Relaxed surfaces of NdPd3S4 (Pm-3n)

Miller indices refer to the conventional cell with roughly a = 6.7 Å. A slab's termination, or an adsorbate's site, needn't be the most stable one. Unless it was free, the lattice is the bulk crystal's, which may come from another functional.

A (211) slab (8 Nd, 24 Pd and 32 S atoms), relaxed in r2SCAN:
64
Lattice="9.5248 0 0 0 11.6655 0 0 0 26.5183" pbc="T T F"
S 2.458 2.977 7.92
S 7.067 8.81 7.92
Pd 3.739 4.692 8.799
Pd 5.786 10.525 8.799
S 4.72 0.953 8.969
S 4.805 6.786 8.969
S 9.5 0.954 9.095
S 0.025 6.787 9.095
Pd 2.39 1.003 9.195
Pd 7.135 6.836 9.195
Nd 0.228 3.836 9.355
Nd 9.297 9.668 9.355
Pd 5.751 2.875 9.829
Pd 3.774 8.708 9.829
S 7.151 4.734 10.33
S 2.373 10.566 10.33
S 2.419 4.892 10.68
S 7.106 10.725 10.68
Pd 8.372 0.972 11.22
Pd 1.153 6.804 11.22
Nd 4.63 0.078 11.738
Nd 4.895 5.911 11.738
S 0.029 2.877 11.958
Pd 2.402 2.922 11.998
S 4.771 2.941 11.995
S 9.496 8.71 11.958
S 4.754 8.774 11.995
Pd 7.122 8.754 11.998
Pd 8.352 4.829 12.474
Pd 1.173 10.662 12.474
S 7.104 1.014 13.248
S 2.421 6.847 13.248
S 2.342 0.93 13.27
S 7.183 6.763 13.27
Pd 5.935 2.948 14.044
Pd 3.589 8.781 14.044
S 9.516 4.836 14.524
Pd 2.36 4.855 14.52
S 0.009 10.668 14.524
Pd 7.165 10.688 14.52
S 4.733 4.9 14.56
S 4.791 10.732 14.56
Nd 9.392 1.866 14.78
Nd 0.132 7.699 14.78
Pd 3.61 0.972 15.299
Pd 5.915 6.805 15.299
S 2.344 2.885 15.838
S 7.181 8.718 15.838
S 7.136 3.043 16.189
S 2.389 8.876 16.189
Pd 8.536 4.902 16.69
Pd 0.988 10.734 16.69
Nd 4.534 3.941 17.163
Nd 4.99 9.774 17.163
Pd 7.152 0.941 17.323
Pd 2.373 6.773 17.323
S 4.737 0.99 17.423
S 4.787 6.823 17.423
S 9.482 0.991 17.549
S 0.043 6.824 17.549
Pd 1.024 3.085 17.719
Pd 8.501 8.918 17.719
S 2.304 4.8 18.598
S 7.22 10.632 18.598

A (211) slab (8 Nd, 24 Pd and 32 S atoms), relaxed in r2SCAN with the first 22 atoms held:
64
Lattice="9.5248 0 0 0 11.6655 0 0 0 25.8309" pbc="T T F"
Pd 5.953 2.916 11.197
Pd 3.572 8.749 11.197
S 2.381 4.861 11.884
S 7.144 4.861 11.884
S 2.381 10.693 11.884
S 7.144 10.693 11.884
Pd 8.334 0.972 12.572
Pd 1.191 6.805 12.572
Nd 4.762 0 13.259
S 0 2.916 13.259
Pd 2.381 2.916 13.259
S 4.762 2.916 13.259
Nd 4.762 5.833 13.259
S 0 8.749 13.259
S 4.762 8.749 13.259
Pd 7.144 8.749 13.259
Pd 8.334 4.861 13.947
Pd 1.191 10.693 13.947
S 2.381 0.972 14.634
S 7.144 0.972 14.634
S 2.381 6.805 14.634
S 7.144 6.805 14.634
S 4.64 5.011 7.661
S 4.884 10.843 7.661
S 9.249 5.159 7.757
S 0.276 10.992 7.757
Nd 4.699 2.032 8.061
Pd 6.958 5.081 8.11
Nd 4.825 7.865 8.061
Pd 2.567 10.914 8.11
Pd 8.432 0.957 8.636
Pd 1.093 6.79 8.636
S 7.121 2.839 9.112
S 2.35 2.912 9.077
S 2.404 8.672 9.112
S 7.175 8.745 9.077
Pd 3.512 4.874 9.772
Pd 6.013 10.706 9.772
Nd 9.501 4.033 10.288
Nd 0.024 9.866 10.288
Pd 2.427 0.99 10.511
Pd 7.098 6.822 10.511
S 4.799 0.96 10.553
S 0.067 1.074 10.604
S 4.726 6.793 10.553
S 9.458 6.906 10.604
Pd 5.874 2.807 15.335
Pd 3.651 8.639 15.335
Nd 9.491 2.188 15.985
Pd 2.414 4.811 15.958
Nd 0.034 8.021 15.985
Pd 7.111 10.644 15.958
S 4.791 4.939 16.101
S 9.518 5.053 16.061
S 4.734 10.772 16.101
S 0.006 10.886 16.061
Pd 3.801 1.293 16.426
Pd 5.724 7.126 16.426
Pd 7.203 4.868 16.647
Pd 2.322 10.701 16.647
S 2.411 2.909 17.289
S 7.114 8.742 17.289
S 7.032 2.681 17.367
S 2.493 8.514 17.367

A (110) slab (6 Nd, 18 Pd and 24 S atoms), relaxed in r2SCAN with the first 18 atoms held:
48
Lattice="6.7351 0 0 0 9.5248 0 0 0 29.8072" pbc="T T F"
Pd 3.368 1.191 12.522
Pd 0 3.572 12.522
S 1.684 0 13.713
S 5.051 0 13.713
S 1.684 4.762 13.713
S 5.051 4.762 13.713
Pd 1.684 7.144 13.713
Pd 5.051 7.144 13.713
Pd 0 1.191 14.904
Pd 3.368 3.572 14.904
Nd 3.368 0 16.094
S 1.684 2.381 16.094
S 5.051 2.381 16.094
Nd 0 4.762 16.094
S 1.684 7.144 16.094
S 5.051 7.144 16.094
Pd 3.368 5.953 17.285
Pd 0 8.334 17.285
Pd 0 8.17 8.58
S 1.791 0.052 8.81
S 4.944 0.052 8.81
S 1.587 4.646 8.94
S 5.148 4.646 8.94
Pd 1.465 2.344 9.127
Pd 5.27 2.344 9.127
Pd 0 5.81 10.154
Pd 3.368 8.455 10.162
Nd 3.368 4.813 11.116
Nd 0 0.031 11.261
S 1.679 7.17 11.323
S 5.056 7.17 11.323
S 1.689 2.399 11.402
S 5.046 2.399 11.402
Pd 1.504 2.417 18.498
Pd 5.231 2.417 18.498
S 1.643 4.798 18.467
S 5.092 4.798 18.467
S 1.748 9.489 18.544
S 4.987 9.489 18.544
Pd 3.368 7.956 19.626
Pd 0 6.01 19.697
Pd 3.368 1.093 20.124
Nd 3.368 4.683 20.611
Nd 0 9.475 20.659
S 1.607 2.369 20.952
S 5.129 2.369 20.952
S 1.662 7.03 21.028
S 5.073 7.03 21.028

A (111) slab (12 Nd, 36 Pd and 48 S atoms), relaxed in r2SCAN:
96
Lattice="9.5248 0 0 0 16.4975 0 0 0 27.1855" pbc="T T F"
Nd 0.009 16.493 8.16
S 0.11 2.705 8.623
S 4.786 2.74 8.595
S 2.316 15.067 8.627
S 7.143 15.207 8.617
S 9.504 11.006 8.675
S 7.115 6.727 8.813
S 2.259 6.98 8.831
S 4.878 11.054 8.818
Pd 6.065 0.802 8.964
Pd 2.467 2.603 8.969
Pd 5.846 4.811 9.043
Pd 1.045 13.08 8.997
Pd 1.226 9.032 9.077
Pd 7.174 10.905 9.07
Nd 0.014 5.524 9.782
Nd 4.728 13.717 9.802
Pd 8.352 2.035 10.597
Pd 8.351 14.461 10.606
Pd 2.378 16.489 10.618
S 7.177 4.089 10.74
S 2.383 4.161 10.733
Pd 3.544 6.239 10.668
S 4.758 8.245 10.679
Pd 7.089 8.2 10.651
Pd 3.645 10.313 10.687
S 7.124 12.441 10.748
S 4.745 16.464 10.709
S 0.009 0.004 10.782
S 9.47 8.229 10.781
S 2.437 12.358 10.757
Nd 4.752 2.736 11.505
Nd 0.003 11.019 11.556
S 2.386 1.353 12.591
S 7.156 1.366 12.573
S 4.781 5.494 12.588
Pd 7.166 5.49 12.645
S 2.374 9.618 12.608
S 7.125 9.645 12.587
S 9.517 13.766 12.593
Pd 1.229 3.452 12.661
S 0.019 5.492 12.651
Pd 1.198 7.545 12.664
Pd 5.938 11.711 12.662
Pd 2.384 13.719 12.679
S 4.747 13.756 12.671
Pd 5.907 15.825 12.657
Nd 0 0 13.593
Nd 4.762 8.249 13.593
Pd 3.618 0.673 14.529
S 4.778 2.742 14.514
Pd 7.141 2.778 14.506
Pd 3.586 4.787 14.524
Pd 8.326 8.952 14.522
Pd 2.359 11.007 14.54
S 9.505 11.006 14.534
Pd 8.295 13.046 14.525
S 0.007 2.731 14.592
S 2.4 6.852 14.598
S 7.151 6.88 14.578
S 4.744 11.004 14.597
S 2.368 15.132 14.613
S 7.139 15.145 14.594
Nd 9.522 5.479 15.629
Nd 4.773 13.762 15.68
S 2.401 4.057 16.437
S 7.088 4.139 16.428
S 0.055 8.269 16.404
S 2.347 12.409 16.445
S 9.516 16.494 16.404
S 4.78 0.033 16.476
Pd 5.88 6.184 16.499
Pd 2.436 8.297 16.535
S 4.767 8.253 16.506
Pd 5.981 10.258 16.518
S 7.142 12.336 16.453
Pd 7.147 0.008 16.567
Pd 1.174 2.037 16.579
Pd 1.173 14.463 16.589
Nd 4.796 2.78 17.383
Nd 9.511 10.974 17.404
Pd 2.35 5.593 18.115
Pd 8.299 7.466 18.109
Pd 3.679 11.686 18.143
Pd 8.48 3.417 18.188
Pd 7.058 13.895 18.216
Pd 3.46 15.695 18.221
S 4.647 5.444 18.367
S 7.265 9.518 18.354
S 2.41 9.77 18.372
S 0.021 5.492 18.511
S 2.382 1.29 18.569
S 7.209 1.43 18.558
S 4.739 13.757 18.59
S 9.415 13.793 18.563
Nd 9.516 0.004 19.026

A (221) slab (10 Nd, 30 Pd and 40 S atoms), relaxed in r2SCAN with the first 27 atoms held:
80
Lattice="9.5248 0 0 4.7624 14.2872 0 0 0 26.7451" pbc="T T F"
Pd 1.191 0.397 11.689
Pd 3.572 7.54 11.689
Nd 4.762 11.112 11.689
S 4.762 5.556 12.25
Pd 7.144 5.556 12.25
S 9.525 5.556 12.25
S 7.144 12.7 12.25
S 11.906 12.7 12.25
Nd 4.762 0 12.811
Pd 3.572 3.572 12.811
Pd 10.715 10.715 12.811
S 2.381 1.587 13.373
S 7.144 1.587 13.373
S 4.762 8.731 13.373
Pd 7.144 8.731 13.373
S 9.525 8.731 13.373
Nd 9.525 3.175 13.934
Pd 10.715 6.747 13.934
Pd 13.097 13.89 13.934
S 2.381 4.762 14.495
S 7.144 4.762 14.495
S 4.762 11.906 14.495
Pd 7.144 11.906 14.495
S 9.525 11.906 14.495
Pd 5.953 2.778 15.056
Nd 4.762 6.35 15.056
Pd 3.572 9.922 15.056
S 7.005 14.218 7.858
Nd 9.674 1.627 8.584
S 7.004 2.709 8.697
Pd 5.951 12.318 8.672
S 2.435 3.228 8.807
S 4.705 10.331 8.849
S 9.614 10.331 8.958
Pd 11.911 10.533 9.176
Pd 3.415 1.132 9.509
Nd 4.835 4.625 9.639
Pd 5.76 8.438 9.752
Pd 8.185 4.385 9.866
S 2.471 6.38 9.905
S 7.058 6.481 9.926
S 9.48 13.527 9.966
S 4.626 13.555 10.056
Pd 11.82 13.595 10.075
Pd 10.894 4.388 10.621
Nd 9.538 8.017 10.623
Pd 8.375 11.541 10.552
Pd 7.069 2.1 11.044
S 4.713 2.323 11.121
S 9.509 2.434 11.141
S 11.909 9.512 11.21
S 7.189 9.579 11.188
S 4.737 0.808 15.551
S 9.501 0.809 15.636
S 7.155 7.913 15.623
S 11.891 7.957 15.554
Pd 2.354 0.881 15.674
Pd 8.366 5.9 16.215
Pd 10.674 13.134 16.198
Nd 9.495 9.467 16.452
S 11.898 11.191 16.613
Pd 2.301 3.906 16.662
S 4.624 3.893 16.706
S 7.119 11.083 16.701
S 9.485 3.919 16.761
Pd 8.178 2.025 17.22
Pd 5.828 9.129 17.207
Nd 4.831 12.651 17.256
Pd 2.395 6.985 17.602
S 9.621 7.007 17.837
S 2.386 0.114 17.94
S 4.736 7.129 17.895
S 11.933 14.248 17.943
Pd 5.974 5.141 18.045
Pd 8.527 12.47 18.096
Nd 4.914 1.471 18.163
Pd 11.934 10.463 18.721
S 6.992 3.231 18.845
S 4.713 10.361 18.88
S 9.656 10.655 18.972
